Relaxed structures from a DFT study of HF adsorbed on hydroxylated bixbyite Y2O3(111), with 3.1 bridging OH per nm²

They can include metastable forms and reference structures, such as a clean host or a free molecule. Learned potentials proposed many of the starting structures, and made any amorphous part.

A slab (FH13O78Y48), relaxed in r2SCAN+rVV10 with the first 49 atoms held:
140
Lattice="14.9658 0 0 -7.4829 12.9608 0 0 0 28" pbc="T T F"
H -1.825 3.313 5.002
H 5.525 9.718 5.001
H -3.696 12.884 5
H 0.259 6.599 5.153
H -1.896 9.438 5.152
H 1.629 9.884 5.155
O -1.912 3.443 5.949
O 5.454 9.578 5.948
O -3.539 12.895 5.947
O 0.044 6.606 6.089
O -1.782 9.615 6.089
O 1.737 9.692 6.09
O 3.625 6.319 6.573
O -3.821 6.657 6.573
O 0.195 12.936 6.573
O 10.947 0.073 6.771
O 9.253 3.142 6.771
O 2.075 3.438 6.77
O 5.58 3.372 6.772
O 7.615 6.438 6.772
O 9.425 9.44 6.77
Y -1.958 5.545 7.085
Y 3.656 8.487 7.086
Y -1.699 11.879 7.085
Y 3.739 2.058 7.239
Y 7.326 2.067 7.162
Y 11.31 2.204 7.24
Y 9.509 5.306 7.162
Y 5.612 5.577 7.162
Y 7.397 8.688 7.24
Y 1.765 5.472 7.426
Y -0.001 8.637 7.362
Y -3.624 8.691 7.426
Y 1.857 11.748 7.427
Y 0.221 2.395 7.503
Y -5.519 11.567 7.505
Y 5.295 11.95 7.504
O 1.839 0.818 7.775
O 13.335 1.179 7.775
O 7.274 10.954 7.776
O 5.481 0.798 8.087
O 11.531 4.343 8.086
O -0.264 4.528 8.118
O 5.435 7.81 8.087
O 3.69 10.464 8.118
O -3.429 10.92 8.118
O -1.657 7.545 8.301
O 1.773 7.75 8.301
O -0.12 10.617 8.302
O 7.584 2.303 9.314
O 5.71 5.237 9.307
O 9.176 5.388 9.313
O 11.019 1.921 9.485
O 3.634 2.449 9.472
O 7.786 8.577 9.476
O 2.042 5.159 9.641
O -4.03 8.609 9.647
O 0.228 2.15 9.729
O -5.73 11.684 9.731
O 5.504 12.08 9.731
O 1.985 12.151 9.652
Y 2.094 0.945 10.111
Y 13.097 1.342 10.106
Y 7.255 10.662 10.113
Y 5.594 1.361 10.172
Y 10.992 4.185 10.19
Y 5.843 7.421 10.191
Y 0.004 4.324 10.322
Y -3.735 10.795 10.324
Y 3.74 10.787 10.323
Y 7.484 4.314 10.364
Y 9.136 1.209 10.511
Y 3.967 4.451 10.484
Y 1.873 7.298 10.54
Y 9.35 7.294 10.489
Y -2.1 7.685 10.541
Y 0.236 10.925 10.539
O -0.224 6.487 10.911
O 1.96 9.523 10.916
O -1.738 9.912 10.931
O 4.021 0.03 11.007
O 12.932 3.471 11.001
O 5.5 9.459 11.004
O 7.154 0.069 11.162
O 11.323 6.185 11.188
O 3.941 6.702 11.178
O 5.779 3.234 11.39
O 9.278 3.366 11.408
O 7.395 6.326 11.391
O 13.181 0.869 12.335
O 1.632 1.107 12.347
O 7.637 10.979 12.339
O 0.269 4.122 12.525
O -4.05 10.654 12.522
O 3.78 11.136 12.509
O 3.425 4.287 12.58
O 9.49 7.831 12.587
O 9.484 0.764 12.661
O 1.635 7.47 12.858
O -1.833 7.806 12.856
O 0.216 10.712 12.918
Y -1.76 3.159 13.21
Y -0.201 6.239 13.154
Y 2.203 9.664 13.175
Y 5.642 9.861 13.225
Y -1.989 10.012 13.167
Y -3.911 12.907 13.212
Y 7.429 0.01 13.323
Y 7.473 12.947 13.301
Y 3.648 6.436 13.421
Y -3.734 6.575 13.425
Y 5.422 3.349 13.54
Y 7.642 6.568 13.544
Y 11.369 0.133 13.554
Y 9.348 3.048 13.561
Y 1.938 3.084 13.573
Y 9.179 9.723 13.571
O 4.032 8.559 13.823
O 7.316 2.209 13.916
O -2.065 5.194 13.872
O 9.394 5.255 13.924
O 5.702 5.505 13.916
O -1.999 12.151 13.876
O 3.798 1.969 14.087
O 11.348 2.305 14.07
O 7.294 8.663 14.075
O 5.781 11.918 14.509
O -0.057 2.038 14.553
O -5.696 11.977 14.554
O 1.865 5.216 14.691
O -3.874 8.744 14.686
O 2.503 11.557 14.928
H 5.566 11.637 15.414
H -0.295 2.019 15.484
H -5.611 12.154 15.495
H 1.784 5.344 15.639
H -3.737 8.752 15.637
H 1.856 11.758 15.613
H 3.531 11.132 15.839
F 4.271 10.929 16.493

A slab (FH13O78Y48), relaxed in r2SCAN+rVV10 with the first 49 atoms held:
140
Lattice="14.9658 0 0 -7.4829 12.9608 0 0 0 28" pbc="T T F"
H -1.825 3.313 5.002
H 5.525 9.718 5.001
H -3.696 12.884 5
H 0.259 6.599 5.153
H -1.896 9.438 5.152
H 1.629 9.884 5.155
O -1.912 3.443 5.949
O 5.454 9.578 5.948
O -3.539 12.895 5.947
O 0.044 6.606 6.089
O -1.782 9.615 6.089
O 1.737 9.692 6.09
O 3.625 6.319 6.573
O -3.821 6.657 6.573
O 0.195 12.936 6.573
O 10.947 0.073 6.771
O 9.253 3.142 6.771
O 2.075 3.438 6.77
O 5.58 3.372 6.772
O 7.615 6.438 6.772
O 9.425 9.44 6.77
Y -1.958 5.545 7.085
Y 3.656 8.487 7.086
Y -1.699 11.879 7.085
Y 3.739 2.058 7.239
Y 7.326 2.067 7.162
Y 11.31 2.204 7.24
Y 9.509 5.306 7.162
Y 5.612 5.577 7.162
Y 7.397 8.688 7.24
Y 1.765 5.472 7.426
Y -0.001 8.637 7.362
Y -3.624 8.691 7.426
Y 1.857 11.748 7.427
Y 0.221 2.395 7.503
Y -5.519 11.567 7.505
Y 5.295 11.95 7.504
O 1.839 0.818 7.775
O 13.335 1.179 7.775
O 7.274 10.954 7.776
O 5.481 0.798 8.087
O 11.531 4.343 8.086
O -0.264 4.528 8.118
O 5.435 7.81 8.087
O 3.69 10.464 8.118
O -3.429 10.92 8.118
O -1.657 7.545 8.301
O 1.773 7.75 8.301
O -0.12 10.617 8.302
O 7.571 2.313 9.309
O 5.703 5.242 9.308
O 9.173 5.396 9.308
O 11.025 1.926 9.476
O 3.638 2.444 9.479
O 7.782 8.579 9.476
O 2.046 5.156 9.642
O -4.036 8.606 9.644
O 1.991 12.149 9.644
O 0.227 2.147 9.732
O -5.738 11.687 9.735
O 5.505 12.081 9.733
Y 2.099 0.947 10.119
Y 13.092 1.339 10.103
Y 7.251 10.659 10.107
Y 5.613 1.339 10.192
Y 10.985 4.193 10.183
Y 5.84 7.42 10.19
Y 0.014 4.321 10.32
Y -3.742 10.792 10.326
Y 3.735 10.799 10.324
Y 7.482 4.316 10.361
Y 9.129 1.214 10.49
Y 3.974 4.442 10.486
Y 1.878 7.295 10.538
Y 9.347 7.296 10.491
Y -2.102 7.683 10.537
Y 0.224 10.935 10.538
O -0.221 6.479 10.913
O 1.975 9.52 10.91
O -1.752 9.905 10.91
O 4.016 0.025 11.016
O 12.93 3.476 10.992
O 5.489 9.457 11.006
O 7.186 0.061 11.189
O 11.319 6.187 11.188
O 3.944 6.703 11.188
O 5.783 3.231 11.391
O 9.274 3.39 11.394
O 7.391 6.331 11.392
O 13.19 0.875 12.348
O 7.615 10.977 12.337
O 1.625 1.125 12.37
O 0.265 4.102 12.538
O -4.047 10.652 12.527
O 3.777 11.135 12.53
O 9.539 0.828 12.588
O 3.427 4.293 12.584
O 9.484 7.837 12.589
O 1.639 7.465 12.853
O -1.83 7.799 12.856
O 0.197 10.644 12.854
Y 2.179 9.661 13.15
Y -1.769 3.16 13.164
Y -0.204 6.237 13.152
Y 5.626 9.849 13.218
Y -1.977 10.013 13.151
Y -3.872 12.899 13.234
Y 7.479 12.928 13.272
Y 3.655 6.436 13.425
Y -3.738 6.578 13.426
Y 0.084 12.903 13.426
Y 9.362 3.05 13.546
Y 5.46 3.329 13.544
Y 7.647 6.572 13.544
Y 11.319 0.141 13.578
Y 1.968 3.098 13.579
Y 9.186 9.728 13.586
O 7.354 2.193 13.92
O -2.066 5.184 13.862
O 9.396 5.261 13.922
O 5.709 5.5 13.916
O 4.01 8.571 13.873
O -1.946 12.146 13.867
O 3.818 1.975 14.075
O 11.371 2.312 14.092
O 7.285 8.671 14.087
O -5.694 11.965 14.525
O 5.748 11.897 14.555
O -0.043 1.99 14.706
O 1.866 5.223 14.694
O -3.896 8.716 14.694
O 2.026 11.977 14.697
H -0.629 2.229 15.436
H -5.679 12.279 15.44
H 5.894 11.724 15.489
H 1.786 5.335 15.645
H -3.75 8.746 15.643
H 1.963 11.838 15.645
H 0.794 1.278 15.83
F 1.206 0.812 16.574

A slab (FH13O78Y48), relaxed in r2SCAN+rVV10 with the first 49 atoms held:
140
Lattice="14.9658 0 0 -7.4829 12.9608 0 0 0 28" pbc="T T F"
H -1.825 3.313 5.002
H 5.525 9.718 5.001
H -3.696 12.884 5
H 0.259 6.599 5.153
H -1.896 9.438 5.152
H 1.629 9.884 5.155
O -1.912 3.443 5.949
O 5.454 9.578 5.948
O -3.539 12.895 5.947
O 0.044 6.606 6.089
O -1.782 9.615 6.089
O 1.737 9.692 6.09
O 3.625 6.319 6.573
O -3.821 6.657 6.573
O 0.195 12.936 6.573
O 10.947 0.073 6.771
O 9.253 3.142 6.771
O 2.075 3.438 6.77
O 5.58 3.372 6.772
O 7.615 6.438 6.772
O 9.425 9.44 6.77
Y -1.958 5.545 7.085
Y 3.656 8.487 7.086
Y -1.699 11.879 7.085
Y 3.739 2.058 7.239
Y 7.326 2.067 7.162
Y 11.31 2.204 7.24
Y 9.509 5.306 7.162
Y 5.612 5.577 7.162
Y 7.397 8.688 7.24
Y 1.765 5.472 7.426
Y -0.001 8.637 7.362
Y -3.624 8.691 7.426
Y 1.857 11.748 7.427
Y 0.221 2.395 7.503
Y -5.519 11.567 7.505
Y 5.295 11.95 7.504
O 1.839 0.818 7.775
O 13.335 1.179 7.775
O 7.274 10.954 7.776
O 5.481 0.798 8.087
O 11.531 4.343 8.086
O -0.264 4.528 8.118
O 5.435 7.81 8.087
O 3.69 10.464 8.118
O -3.429 10.92 8.118
O -1.657 7.545 8.301
O 1.773 7.75 8.301
O -0.12 10.617 8.302
O 7.565 2.315 9.306
O 5.694 5.24 9.307
O 9.164 5.387 9.301
O 11.029 1.926 9.471
O 3.639 2.44 9.479
O 7.772 8.582 9.474
O 2.041 5.157 9.643
O -4.045 8.613 9.644
O 1.985 12.154 9.641
O 0.233 2.144 9.735
O -5.723 11.68 9.742
O 5.503 12.081 9.735
Y 2.097 0.941 10.096
Y 13.094 1.342 10.109
Y 7.255 10.662 10.117
Y 5.616 1.351 10.186
Y 10.994 4.199 10.188
Y 5.83 7.423 10.189
Y 0.003 4.323 10.324
Y -3.719 10.769 10.348
Y 3.729 10.803 10.327
Y 7.479 4.322 10.36
Y 9.138 1.228 10.461
Y 3.966 4.446 10.489
Y 1.865 7.296 10.538
Y 9.338 7.291 10.475
Y -2.111 7.679 10.533
Y 0.212 10.938 10.536
O -0.228 6.481 10.915
O 1.962 9.524 10.917
O -1.731 9.885 10.882
O 4.029 0.025 11.027
O 12.933 3.467 11.003
O 5.485 9.463 11.007
O 7.182 0.081 11.209
O 11.301 6.189 11.174
O 3.933 6.704 11.189
O 5.779 3.231 11.393
O 9.274 3.39 11.382
O 7.373 6.326 11.386
O 13.186 0.864 12.347
O 7.623 10.988 12.348
O 1.649 1.087 12.356
O 0.275 4.121 12.532
O 3.761 11.138 12.536
O 9.567 0.837 12.558
O 3.432 4.285 12.588
O 9.445 7.837 12.554
O -3.981 10.683 12.603
O -1.858 7.785 12.837
O 1.625 7.47 12.857
O 0.197 10.712 12.851
Y -1.758 3.161 13.213
Y -0.224 6.243 13.157
Y 2.165 9.658 13.152
Y -1.91 9.929 13.238
Y 5.624 9.854 13.213
Y -3.971 12.935 13.176
Y 7.467 12.946 13.296
Y 3.644 6.436 13.426
Y -3.77 6.578 13.444
Y 0.213 12.957 13.394
Y 9.371 3.077 13.537
Y 5.45 3.332 13.54
Y 7.629 6.579 13.539
Y 11.344 0.152 13.577
Y 1.944 3.103 13.587
Y 9.2 9.688 13.604
O 7.367 2.196 13.907
O -2.078 5.19 13.857
O 9.366 5.258 13.902
O 5.696 5.495 13.918
O 4.001 8.575 13.864
O 3.805 1.959 14.081
O 11.358 2.317 14.089
O 7.268 8.675 14.082
O -1.94 12.292 14.057
O -0.049 2.032 14.56
O 5.742 11.901 14.567
O -5.709 11.994 14.563
O 1.887 5.21 14.704
O -4.126 8.512 14.734
O 2.039 12.06 14.707
H -1.935 11.906 14.947
H -3.482 8.83 15.381
F -1.725 9.905 15.367
H -0.278 2.046 15.494
H 5.841 11.688 15.499
H -5.585 12.173 15.499
H 1.781 5.36 15.647
H 1.921 11.881 15.643
